Relaxed structures from a DFT study of the reaction Ru(EtCp)(dmpd)* + H* → Ru(dmpd)* + EtCpH* on Ru(0001) precovered with 10.1 H per nm²

They can include metastable forms and reference structures, such as a clean host or a free molecule. Learned potentials proposed many of the starting structures, and made any amorphous part.

A slab (H16Ru100), relaxed in rev-vdW-DF2 with the first 50 atoms held:
116
Lattice="13.5531 0 0 -6.7765 11.7373 0 0 0 27.5" pbc="T T F"
Ru 0 1.565 6
Ru 2.711 1.565 6
Ru 5.421 1.565 6
Ru 8.132 1.565 6
Ru 10.842 1.565 6
Ru -1.355 3.912 6
Ru 1.355 3.912 6
Ru 4.066 3.912 6
Ru 6.777 3.912 6
Ru 9.487 3.912 6
Ru -2.711 6.26 6
Ru 0 6.26 6
Ru 2.711 6.26 6
Ru 5.421 6.26 6
Ru 8.132 6.26 6
Ru -4.066 8.607 6
Ru -1.355 8.607 6
Ru 1.355 8.607 6
Ru 4.066 8.607 6
Ru 6.776 8.607 6
Ru -5.421 10.955 6
Ru -2.711 10.955 6
Ru 0 10.955 6
Ru 2.711 10.955 6
Ru 5.421 10.955 6
Ru 1.355 0.782 8.138
Ru 4.066 0.782 8.138
Ru 6.777 0.782 8.138
Ru 9.487 0.782 8.138
Ru 12.198 0.782 8.138
Ru 0 3.13 8.138
Ru 2.711 3.13 8.138
Ru 5.421 3.13 8.138
Ru 8.132 3.13 8.138
Ru 10.843 3.13 8.138
Ru -1.355 5.477 8.138
Ru 1.355 5.477 8.138
Ru 4.066 5.477 8.138
Ru 6.777 5.477 8.138
Ru 9.487 5.477 8.138
Ru -2.711 7.825 8.138
Ru 0 7.825 8.138
Ru 2.711 7.825 8.138
Ru 5.421 7.825 8.138
Ru 8.132 7.825 8.138
Ru -4.066 10.172 8.138
Ru -1.355 10.172 8.138
Ru 1.355 10.172 8.138
Ru 4.066 10.172 8.138
Ru 6.777 10.172 8.138
Ru -0.001 1.566 10.268
Ru 2.71 1.563 10.255
Ru 5.423 1.563 10.255
Ru 8.133 1.565 10.268
Ru 10.842 1.564 10.268
Ru -1.354 3.915 10.26
Ru 1.359 3.914 10.268
Ru 4.067 3.914 10.253
Ru 6.773 3.912 10.262
Ru 9.487 3.914 10.259
Ru -2.708 6.26 10.268
Ru -0.004 6.256 10.252
Ru 2.71 6.258 10.265
Ru 5.428 6.258 10.266
Ru 8.136 6.261 10.268
Ru -4.059 8.603 10.252
Ru -1.353 8.603 10.268
Ru 1.355 8.608 10.262
Ru 4.068 8.606 10.269
Ru 6.78 8.604 10.263
Ru -5.417 10.951 10.262
Ru -2.714 10.955 10.272
Ru -0.002 10.953 10.267
Ru 2.711 10.955 10.269
Ru 5.425 10.955 10.27
Ru -1.357 5.487 12.325
Ru 1.318 5.501 12.346
Ru 9.496 5.481 12.327
Ru -2.716 7.819 12.325
Ru -0.004 7.795 12.341
Ru 8.163 7.831 12.343
Ru -4.064 10.127 12.345
Ru 1.37 0.769 12.39
Ru 4.069 0.79 12.362
Ru 6.766 0.789 12.39
Ru 9.487 0.783 12.391
Ru 12.198 0.784 12.392
Ru 2.716 3.124 12.361
Ru 5.414 3.128 12.358
Ru -0.011 3.162 12.365
Ru 8.149 3.165 12.365
Ru 10.843 3.167 12.362
Ru 4.045 5.469 12.391
Ru 6.823 5.469 12.37
Ru 2.697 7.812 12.361
Ru 5.443 7.835 12.391
Ru -1.381 10.14 12.368
Ru 1.351 10.149 12.392
Ru 4.071 10.172 12.395
Ru 6.798 10.159 12.364
H 5.402 0.008 13.417
H 8.118 0.001 13.42
H 10.842 0.003 13.437
H -1.357 2.404 13.421
H 1.371 2.356 13.408
H 6.758 2.364 13.411
H 9.487 2.403 13.422
H 2.7 4.693 13.415
H 5.414 4.68 13.405
H 4.054 7.021 13.415
H 6.824 7.036 13.418
H -0.033 9.345 13.42
H 2.694 9.376 13.429
H 5.441 9.379 13.436
H -6.749 11.735 13.424
H -4.06 11.733 13.413
